Relaxed point defects in TlInS2 (I4/mcm)

Each is one defect in a periodic cell, named by the atoms that it adds and removes. Nearby atoms may have rearranged, and its site needn't be the most stable one. Unless it was free, the lattice is the bulk crystal's, which may come from another functional.

Tl in place of one S atom (In12S23Tl13, charge -1), relaxed in r2SCAN:
48
Lattice="-7.9017 7.9017 0 7.9017 7.9017 0 3.9509 3.9509 -10.0491" pbc="T T T"
S -1.326 13.167 -10.018
S 5.331 17.188 -10.035
Tl 0.298 7.881 -8.428
In 4.229 7.884 -8.433
In -0.042 11.78 -8.379
In 7.92 11.932 -8.42
In 3.99 15.936 -8.381
Tl 3.898 4.03 -8.27
Tl 3.935 12.128 -8.321
Tl 7.61 7.801 -8.051
S 6.535 10.59 -6.818
S 5.242 14.475 -6.787
S 2.645 9.104 -6.696
S -1.366 10.47 -6.731
S 1.273 13.076 -6.694
S 2.636 17.112 -6.67
S 1.305 5.226 -6.641
S 5.276 6.316 -6.575
Tl 0.084 7.816 -5.139
In 3.964 7.777 -5.085
In 3.969 15.729 -5.058
Tl 3.799 11.627 -5.03
In -0.127 11.801 -5.035
In 7.764 11.806 -5.046
Tl 3.738 3.854 -4.865
Tl 0.104 15.791 -4.841
S -1.471 5.26 -3.487
S 1.168 2.555 -3.447
S 2.626 6.598 -3.366
S 5.247 9.198 -3.439
S 1.263 10.517 -3.384
S 2.604 14.459 -3.412
S -2.712 9.181 -3.314
S -1.337 13.107 -3.29
Tl -0.247 7.983 -1.808
In 0.096 4.176 -1.689
In -4.087 7.862 -1.682
In 3.909 7.986 -1.714
Tl 4.175 11.833 -1.709
In 0.145 11.925 -1.671
Tl 7.732 8.222 -1.535
Tl -3.637 11.815 -1.483
S -2.648 6.612 -0.053
S 5.295 6.686 -0.058
S -1.348 2.639 -0.019
Tl 1.789 5.896 -0.026
S 2.716 9.398 -0.02
S -1.262 10.621 -0.021

Tl in place of one S atom (In12S23Tl13, charge -3), relaxed in r2SCAN:
48
Lattice="-7.9017 7.9017 0 7.9017 7.9017 0 3.9509 3.9509 -10.0491" pbc="T T T"
S 2.714 6.669 -9.99
S 9.397 10.695 -10.044
S 6.729 13.388 -10.021
Tl 0.23 15.847 -8.539
In 4.264 8.092 -8.381
In -0.022 11.878 -8.401
In 7.979 11.946 -8.409
In 4.098 15.819 -8.42
Tl 3.913 4.173 -8.302
Tl 0.293 7.893 -8.201
Tl 4.012 11.709 -8.101
S -1.316 10.527 -6.753
S 6.641 10.552 -6.817
S 2.664 17.044 -6.764
S 1.252 13.168 -6.687
S 5.344 14.49 -6.74
S 1.313 5.28 -6.631
S 5.294 6.466 -6.617
S 2.616 9.17 -6.605
Tl 7.789 7.841 -5.125
In 3.881 15.653 -5.095
In 3.913 7.763 -5.046
Tl -4.02 11.59 -4.992
In 7.805 11.837 -5.043
In -0.085 11.861 -5.042
Tl 3.795 11.678 -4.867
Tl -0.178 7.859 -4.809
S 1.17 2.55 -3.462
S -1.485 5.226 -3.49
S 2.549 6.534 -3.419
S -2.737 9.09 -3.424
S 1.228 10.576 -3.363
S -1.327 13.224 -3.362
S 2.539 14.428 -3.415
S 5.15 9.11 -3.318
Tl 3.621 3.962 -1.864
In 0.118 4.223 -1.664
In -4.075 7.835 -1.729
Tl 7.733 8.163 -1.662
In 0.012 11.972 -1.692
In 3.786 7.784 -1.613
Tl -0.137 7.941 -1.51
Tl 4.171 11.727 -1.528
S -2.67 6.631 -0.051
Tl 1.834 5.867 -0.013
S -5.276 9.224 -0.037
S -1.233 10.582 -0.036
S 1.363 13.24 -0.028

Tl in place of one S atom (In12S23Tl13, charge +2, atomic moments summing to 0.6 μB), relaxed in r2SCAN:
48
Lattice="-7.9017 7.9017 0 7.9017 7.9017 0 3.9509 3.9509 -10.0491" pbc="T T T"
Tl 5.82 9.431 -9.507
Tl -3.769 11.524 -8.352
In 0.034 11.82 -8.434
In 8.03 11.974 -8.449
In 3.888 15.708 -8.416
Tl -0.374 8.02 -8.31
Tl 3.871 11.919 -8.258
Tl 0.233 15.489 -8.186
In 3.093 7.108 -7.97
S 1.436 5.393 -6.802
S 5.213 6.638 -6.786
S 1.39 13.132 -6.776
S 2.659 17.113 -6.759
S 2.62 9.2 -6.739
S -1.303 10.583 -6.729
S 6.731 10.712 -6.732
S 5.255 14.475 -6.748
In -3.883 7.968 -5.06
In 0.025 11.936 -5.053
In 0.091 4.114 -5.023
Tl 4.04 4.217 -5.006
In 4.073 8.045 -5.047
Tl 0.239 8.09 -4.978
Tl 8.032 8.208 -4.941
Tl 4.103 11.989 -4.9
S 2.652 6.652 -3.475
S 2.632 14.507 -3.481
S 1.335 2.69 -3.428
S -1.278 5.343 -3.382
S 1.302 10.558 -3.402
S -1.326 13.187 -3.376
S -2.644 9.228 -3.285
S 5.31 9.275 -3.314
In 0.02 3.99 -1.691
In -4.035 7.821 -1.713
Tl -0.257 7.894 -1.688
In 3.912 7.91 -1.745
Tl -3.916 11.54 -1.745
In -0.068 11.798 -1.737
Tl 7.8 7.818 -1.638
Tl 3.886 11.79 -1.607
S -1.415 2.558 -0.199
S -2.665 6.534 -0.069
S 5.138 6.521 -0.065
S -1.376 10.465 -0.053
S -5.282 9.177 -0.019
S 2.59 9.158 -0.029
S 1.249 13.098 -0.027

Tl in place of one S atom (In12S23Tl13, charge -2, atomic moments summing to 0.4 μB), relaxed in r2SCAN:
48
Lattice="-7.9017 7.9017 0 7.9017 7.9017 0 3.9509 3.9509 -10.0491" pbc="T T T"
S 2.692 6.652 -10.006
S 6.7 13.365 -10.042
Tl 0.244 15.857 -8.455
Tl 3.927 4.182 -8.416
In 4.242 8.077 -8.373
In -0.036 11.863 -8.396
In 7.972 11.949 -8.414
In 4.124 15.839 -8.412
Tl 0.332 7.907 -8.206
Tl 3.975 11.758 -8.063
S -1.336 10.514 -6.751
S 6.63 10.555 -6.819
S 2.681 17.061 -6.764
S 1.262 13.137 -6.688
S 5.305 14.457 -6.731
S 1.319 5.262 -6.631
S 5.278 6.45 -6.62
S 2.597 9.178 -6.604
In 3.904 7.763 -5.057
Tl 7.771 7.821 -5.099
Tl -4.031 11.647 -5.103
In 3.887 15.671 -5.079
In -0.091 11.823 -5.038
In 7.81 11.814 -5.042
Tl -0.137 7.778 -4.85
Tl 3.807 11.685 -4.799
S 1.211 2.545 -3.467
S -1.465 5.211 -3.475
S 2.568 6.53 -3.405
S -2.737 9.115 -3.388
S 5.16 9.137 -3.354
S -1.359 13.188 -3.374
S 2.549 14.418 -3.414
S 1.219 10.559 -3.335
Tl 3.693 3.886 -1.84
In 0.135 4.193 -1.68
In -4.078 7.815 -1.719
Tl 7.713 8.204 -1.712
In 0.011 12.004 -1.685
In 3.821 7.823 -1.644
Tl -0.156 8.09 -1.489
Tl 4.159 11.73 -1.489
Tl 1.829 5.877 -0.015
S -2.659 6.631 -0.037
S 5.413 6.724 -0.011
S -5.279 9.219 -0.034
S -1.255 10.618 -0.016
S 1.38 13.245 -0.03

Tl in place of one In atom (In11S24Tl13, charge -2), relaxed in r2SCAN:
48
Lattice="-7.9017 7.9017 0 7.9017 7.9017 0 3.9509 3.9509 -10.0491" pbc="T T T"
S 9.21 10.447 -10.039
S 1.287 10.51 -9.989
S 2.517 14.431 -10.003
S 5.158 17.084 -9.937
Tl 3.931 4.268 -8.471
Tl 7.35 7.957 -8.474
Tl 3.216 8.137 -8.482
In 7.945 11.852 -8.409
Tl -0.443 7.971 -8.34
Tl 3.889 11.767 -8.25
In 0.026 11.905 -8.333
In 3.685 15.841 -8.338
S 1.298 5.345 -6.758
S 5.186 6.674 -6.659
S 6.609 10.619 -6.703
S 1.333 13.232 -6.669
S 5.157 14.576 -6.736
S -1.246 10.584 -6.638
S 2.567 17.192 -6.623
S 2.467 9.781 -6.141
Tl 7.849 7.866 -5.161
Tl 4.219 4.237 -5.122
In 3.926 8.107 -5.111
In 0.132 3.968 -5.041
In -3.955 8.039 -4.998
In 0.234 11.777 -4.964
Tl 0.177 8.071 -4.948
Tl 4.065 12.046 -4.841
S 1.471 2.551 -3.502
S 2.692 6.633 -3.448
S 5.352 9.147 -3.363
S 2.7 14.504 -3.374
S -1.143 5.164 -3.276
S -2.552 9.187 -3.303
S -1.217 13.077 -3.34
S 1.374 10.526 -3.157
Tl -3.95 11.787 -1.805
Tl 0.056 15.576 -1.811
In 0.171 3.672 -1.699
In 4.044 7.814 -1.715
In -3.876 7.851 -1.676
Tl 0.178 7.564 -1.612
Tl 4.267 11.529 -1.582
In -0.037 11.737 -1.572
S -1.291 2.153 -0.452
S 1.449 5.201 -0.26
S 2.692 9.165 -0.058
S -5.233 9.171 -0.021

Tl in place of one In atom (In11S24Tl13, charge -1, atomic moments summing to 0.7 μB), relaxed in r2SCAN:
48
Lattice="-7.9017 7.9017 0 7.9017 7.9017 0 3.9509 3.9509 -10.0491" pbc="T T T"
S 1.315 10.484 -9.987
S 9.214 10.476 -10.015
S 2.559 14.419 -10.025
S 5.174 17.062 -9.994
Tl 3.904 4.15 -8.451
Tl 7.453 7.948 -8.439
Tl 3.47 8.037 -8.409
In 0.032 11.885 -8.353
In 7.935 11.863 -8.386
In 3.721 15.844 -8.354
Tl -0.345 7.955 -8.339
Tl 3.908 11.855 -8.319
S 1.319 5.341 -6.747
S 5.21 6.649 -6.654
S -1.269 10.59 -6.664
S 6.61 10.607 -6.694
S 1.327 13.219 -6.687
S 5.166 14.574 -6.731
S 2.566 17.205 -6.649
S 2.529 9.56 -6.329
Tl 4.162 4.199 -5.075
Tl 7.933 7.944 -5.128
In 0.121 3.979 -5.045
In -3.958 8.044 -5.011
Tl 0.119 8.044 -4.973
In 3.978 8.043 -5.036
In 0.131 11.849 -4.992
Tl 4.068 12.048 -4.919
S 1.43 2.588 -3.457
S 2.684 6.612 -3.409
S 2.687 14.523 -3.375
S -1.22 5.188 -3.326
S -2.562 9.19 -3.306
S 5.356 9.173 -3.303
S 1.379 10.529 -3.295
S -1.255 13.084 -3.307
Tl 0.073 15.585 -1.777
In 0.091 3.754 -1.718
Tl 0.15 7.602 -1.652
In -3.86 7.836 -1.667
In 4.029 7.816 -1.688
Tl -3.933 11.722 -1.728
Tl 4.099 11.609 -1.622
In -0.004 11.703 -1.623
S -1.349 2.343 -0.304
S 1.339 5.231 -0.17
S -5.225 9.164 -0.027
S 2.676 9.163 -0.043

In in place of one S atom (In13S23Tl12, charge +1), relaxed in r2SCAN:
48
Lattice="-7.9017 7.9017 0 7.9017 7.9017 0 3.9509 3.9509 -10.0491" pbc="T T T"
In 5.932 9.867 -10.03
S 5.386 17.236 -10.038
Tl 4.06 4.264 -8.355
In -0.04 11.812 -8.394
In 4.11 15.929 -8.394
Tl 0.301 8.003 -8.304
In 4.393 8.284 -8.256
In 7.871 11.815 -8.274
Tl 0.261 15.585 -8.195
Tl 3.758 12.052 -8.149
S -1.381 10.453 -6.806
S 1.265 5.208 -6.677
S 5.314 6.531 -6.688
S 2.626 9.22 -6.692
S 6.511 10.466 -6.686
S 5.238 14.438 -6.749
S 2.614 17.05 -6.741
S 1.224 13.057 -6.631
Tl 3.7 3.727 -5.098
In 3.873 7.78 -5.106
In 3.815 15.629 -5.08
Tl -0.153 7.674 -5.036
In -0.174 11.689 -5.021
In 7.761 11.735 -5.017
Tl 3.686 11.657 -4.851
Tl -0.153 15.582 -4.909
S 2.57 6.496 -3.491
S 1.329 2.649 -3.423
S -1.34 5.295 -3.423
S -2.763 9.115 -3.415
S 5.193 9.159 -3.387
S 1.248 10.505 -3.35
S -1.361 13.118 -3.353
S 2.546 14.387 -3.358
In 0.465 4.46 -1.843
In 3.862 7.833 -1.84
Tl -3.653 11.563 -1.786
In -4.075 7.803 -1.707
Tl -0.34 8.265 -1.74
In 0.178 12.058 -1.702
Tl 7.891 8.492 -1.621
Tl 4.526 11.888 -1.571
S -0.834 3.116 -0.047
S 4.758 6.304 -0.034
S -2.621 6.63 -0.039
S 2.337 8.691 -0.015
S -5.241 9.236 -0.013
S -1.205 10.668 -0.046

In in place of one S atom (In13S23Tl12, charge -1), relaxed in r2SCAN:
48
Lattice="-7.9017 7.9017 0 7.9017 7.9017 0 3.9509 3.9509 -10.0491" pbc="T T T"
S 2.707 6.673 -10.033
S -1.287 13.186 -10.005
S 6.72 13.383 -10.003
Tl 0.314 7.927 -8.488
In 4.254 8.005 -8.382
In 0.067 11.836 -8.386
In 8.027 11.937 -8.422
Tl 4.222 12.162 -8.441
In 4.015 15.949 -8.398
Tl 4.055 4.078 -8.231
Tl 7.837 7.894 -8.067
S -1.31 10.508 -6.775
S 6.587 10.596 -6.849
S 5.257 14.498 -6.787
S 2.667 9.136 -6.665
S 1.316 13.114 -6.652
S 2.637 17.096 -6.687
S 1.352 5.253 -6.64
S 5.329 6.442 -6.633
Tl 0.055 7.84 -5.19
In 3.949 7.754 -5.056
Tl 3.766 11.595 -5.129
In 7.79 11.836 -5.072
In 3.923 15.691 -5.054
In -0.12 11.821 -5.038
Tl 3.696 3.8 -4.873
Tl -0.019 15.771 -4.78
S 1.165 2.564 -3.462
S -1.47 5.242 -3.494
S 2.546 6.458 -3.513
S 1.255 10.515 -3.386
S 2.563 14.436 -3.406
S 5.111 9.068 -3.274
S -2.744 9.155 -3.322
S -1.359 13.101 -3.294
Tl -0.303 7.898 -1.848
Tl 4.13 11.702 -1.796
In 0.095 4.178 -1.738
In -4.124 7.834 -1.682
In 0.138 11.928 -1.676
In 3.668 7.717 -1.617
Tl 7.618 8.226 -1.489
Tl -3.641 11.807 -1.478
In 1.75 5.779 -0.09
S -2.625 6.616 -0.077
S 5.384 6.666 -0.024
S -1.24 10.607 -0.018
S 1.397 13.244 -0.007

In in place of one S atom (In13S23Tl12, charge -3), relaxed in r2SCAN:
48
Lattice="-7.9017 7.9017 0 7.9017 7.9017 0 3.9509 3.9509 -10.0491" pbc="T T T"
S 2.775 6.757 -9.972
S 9.448 10.693 -9.995
S 6.72 13.44 -9.924
Tl 0.242 15.957 -8.567
Tl 3.996 4.229 -8.361
In 0.051 11.925 -8.404
In 8.07 12.01 -8.412
In 4.095 15.868 -8.416
In 4.231 8.2 -8.338
Tl 0.235 7.956 -8.212
Tl 4.13 11.874 -8.192
S 6.674 10.592 -6.863
S -1.275 10.576 -6.767
S 5.308 6.564 -6.656
S 1.332 13.167 -6.664
S 5.347 14.525 -6.744
S 2.688 17.08 -6.734
S 1.371 5.306 -6.624
S 2.648 9.224 -6.584
Tl 7.825 7.831 -5.186
In 7.861 11.848 -5.072
In 3.882 15.653 -5.078
In 3.885 7.743 -5.017
Tl -3.965 11.606 -5.039
In -0.021 11.851 -5.034
Tl 3.831 11.63 -4.888
Tl -0.15 7.835 -4.833
S 2.466 6.393 -3.578
S 1.167 2.519 -3.478
S -1.462 5.201 -3.507
S -2.725 9.05 -3.403
S -1.291 13.209 -3.37
S 2.538 14.393 -3.426
S 1.264 10.55 -3.348
S 4.983 8.984 -3.151
Tl 3.647 3.876 -1.903
In 0.126 4.189 -1.728
In -4.084 7.782 -1.726
Tl 7.6 8.13 -1.722
In 0.039 11.956 -1.688
Tl -0.143 7.831 -1.566
In 3.528 7.554 -1.493
Tl 4.145 11.581 -1.54
In 1.809 5.703 -0.08
S -2.65 6.617 -0.045
S -5.241 9.221 -0.043
S -1.213 10.593 -0.02
S 1.382 13.251 -0.035

In in place of one S atom (In13S23Tl12, charge +2, atomic moments summing to 0.6 μB), loosely relaxed in r2SCAN:
48
Lattice="-7.9017 7.9017 0 7.9017 7.9017 0 3.9509 3.9509 -10.0491" pbc="T T T"
In 5.992 9.937 -10.001
S 5.395 17.243 -10.042
In -0.054 11.822 -8.402
In 4.133 15.935 -8.384
Tl 4.063 4.151 -8.332
Tl 0.195 8.048 -8.306
In 4.234 8.172 -8.28
In 7.897 11.884 -8.268
Tl 3.723 12.115 -8.18
Tl 0.343 15.596 -8.194
S -1.396 10.465 -6.811
S 1.293 5.224 -6.654
S 5.297 6.563 -6.701
S 2.62 9.21 -6.683
S 6.492 10.48 -6.749
S 5.256 14.438 -6.74
S 2.634 17.066 -6.735
S 1.231 13.057 -6.642
In 3.85 7.762 -5.074
Tl -4.168 11.626 -5.077
In 7.765 11.733 -5.053
In 3.832 15.635 -5.072
Tl -0.155 7.678 -5.028
In -0.166 11.689 -5.023
Tl 3.722 11.637 -4.886
Tl -0.185 15.585 -4.907
S 1.326 2.631 -3.43
S -1.333 5.292 -3.423
S 2.574 6.467 -3.398
S -2.741 9.139 -3.422
S 5.203 9.178 -3.425
S -1.364 13.115 -3.358
S 1.25 10.515 -3.344
S 2.586 14.392 -3.334
In 0.342 4.314 -1.843
In 3.931 7.867 -1.839
Tl -3.662 11.58 -1.776
In -4.019 7.834 -1.703
Tl -0.285 8.276 -1.746
In 0.162 12.055 -1.697
Tl 8.022 8.328 -1.613
Tl 4.331 11.98 -1.593
S -0.909 3.05 -0.075
S 4.783 6.348 -0.016
S -2.617 6.625 -0.023
S 2.376 8.724 -0.035
S -5.239 9.245 -0.03
S -1.197 10.673 -0.03

In in place of one S atom (In13S23Tl12, charge -2, atomic moments summing to 0.5 μB), relaxed in r2SCAN:
48
Lattice="-7.9017 7.9017 0 7.9017 7.9017 0 3.9509 3.9509 -10.0491" pbc="T T T"
S 2.772 6.722 -9.985
S 9.423 10.674 -10.008
S 6.702 13.406 -9.959
S 2.733 14.55 -10.038
Tl 4.01 4.221 -8.463
Tl 0.288 15.995 -8.516
In 0.043 11.927 -8.391
In 8.06 12.01 -8.413
In 4.131 15.884 -8.406
In 4.243 8.145 -8.329
Tl 0.292 7.99 -8.245
Tl 4.137 11.952 -8.165
S 6.673 10.59 -6.856
S -1.283 10.558 -6.769
S 5.331 14.507 -6.725
S 2.699 17.082 -6.738
S 1.376 5.295 -6.623
S 5.313 6.525 -6.643
S 2.645 9.203 -6.598
S 1.323 13.156 -6.647
Tl 7.797 7.798 -5.151
Tl -3.977 11.683 -5.141
In 7.869 11.831 -5.067
In 3.89 15.672 -5.056
In 3.888 7.739 -5.027
In -0.039 11.819 -5.024
Tl -0.096 7.775 -4.896
Tl 3.83 11.62 -4.862
S 2.487 6.386 -3.565
S 1.209 2.526 -3.467
S -1.448 5.193 -3.496
S -2.743 9.096 -3.356
S -1.337 13.162 -3.365
S 2.55 14.393 -3.417
S 1.25 10.529 -3.327
S 5.001 8.997 -3.18
Tl 3.665 3.816 -1.866
Tl 7.591 8.138 -1.768
In 0.124 4.163 -1.736
In -4.101 7.777 -1.704
In 0.032 11.964 -1.677
Tl -0.215 7.962 -1.571
In 3.564 7.567 -1.521
Tl 4.134 11.595 -1.538
In 1.739 5.768 -0.079
S -2.639 6.632 -0.03
S -5.257 9.226 -0.026
S 1.39 13.256 -0.043

In in place of one Tl atom (In13S24Tl11, charge +2), loosely relaxed in r2SCAN:
48
Lattice="-7.9017 7.9017 0 7.9017 7.9017 0 3.9509 3.9509 -10.0491" pbc="T T T"
S 6.646 13.144 -10.026
S 2.65 14.619 -9.999
S -1.188 13.071 -9.874
S 5.104 17.453 -9.808
In 3.889 7.742 -8.498
Tl 0.056 7.825 -8.404
Tl 4.399 11.7 -8.426
In 8.119 11.87 -8.418
Tl 7.909 8.028 -8.342
In -2.716 11.756 -8.349
In 0.584 11.869 -8.348
In 3.919 15.833 -8.262
S 5.075 6.16 -6.939
S 2.699 9.058 -6.772
S -1.111 10.599 -6.776
S 6.665 10.55 -6.822
S 1.333 5.315 -6.661
S 5.282 14.545 -6.653
S 1.442 13.279 -6.573
S 2.659 17.199 -6.626
In 3.845 7.654 -5.09
Tl 3.874 11.859 -5.104
In 7.79 11.937 -5.075
Tl 3.635 3.843 -4.999
Tl -0.017 7.834 -4.967
In -3.961 7.91 -4.967
Tl 7.974 8.099 -4.973
In -0.039 12.091 -4.957
S 1.197 2.677 -3.421
S -1.427 5.305 -3.392
S 2.487 6.48 -3.383
S 5.112 9.07 -3.449
S -1.469 13.301 -3.352
S 2.537 14.454 -3.404
S -2.744 9.18 -3.194
S 1.161 10.742 -3.243
Tl 3.896 11.649 -1.766
Tl 3.879 3.932 -1.7
In -0.085 4.019 -1.743
In -4.05 7.696 -1.668
In 3.804 7.793 -1.717
Tl 7.546 8.031 -1.657
Tl -0.204 8.129 -1.639
In -0.177 12.104 -1.618
S -1.413 2.602 -0.148
S -2.548 6.493 -0.08
S 5.248 6.522 -0.105
S 1.316 5.152 -0.004

In in place of one Tl atom (In13S24Tl11, charge +1, atomic moments summing to 0.6 μB), relaxed in r2SCAN:
48
Lattice="-7.9017 7.9017 0 7.9017 7.9017 0 3.9509 3.9509 -10.0491" pbc="T T T"
S 5.261 9.166 -10.044
S 6.634 13.14 -10.016
S 2.632 14.526 -10.044
S -1.288 13.057 -9.89
S 5.223 17.218 -9.941
In 3.932 7.819 -8.42
Tl 0.063 7.86 -8.404
Tl 7.921 7.967 -8.358
In -3.051 11.731 -8.386
Tl 4.288 11.724 -8.408
In 0.378 11.863 -8.356
In 8.083 11.864 -8.394
In 3.939 15.766 -8.332
S 5.231 6.446 -6.787
S -1.235 10.609 -6.81
S 6.648 10.555 -6.783
S 1.334 5.306 -6.653
S 2.67 9.151 -6.727
S 5.278 14.503 -6.669
S 2.668 17.141 -6.684
S 1.385 13.223 -6.595
Tl 3.682 3.917 -5.11
In 3.939 7.793 -5.062
Tl 3.859 11.868 -5.075
In -3.957 7.892 -4.997
Tl 0.016 7.903 -5.009
Tl 7.948 8.04 -4.969
In 7.808 11.927 -5.045
In -0.087 12 -4.991
S 1.227 2.682 -3.389
S -1.397 5.3 -3.359
S 2.551 6.548 -3.405
S 5.178 9.153 -3.364
S 2.553 14.469 -3.393
S 1.192 10.642 -3.329
S -1.423 13.232 -3.322
S -2.728 9.185 -3.248
Tl 3.885 3.912 -1.744
In -0.065 4.011 -1.7
In -4.056 7.77 -1.668
In 3.845 7.82 -1.701
Tl -0.165 8.049 -1.668
Tl 3.884 11.707 -1.738
Tl 7.604 7.982 -1.604
In -0.089 11.986 -1.641
S -1.346 2.616 -0.061
S -2.581 6.542 -0.069
S 5.262 6.545 -0.076
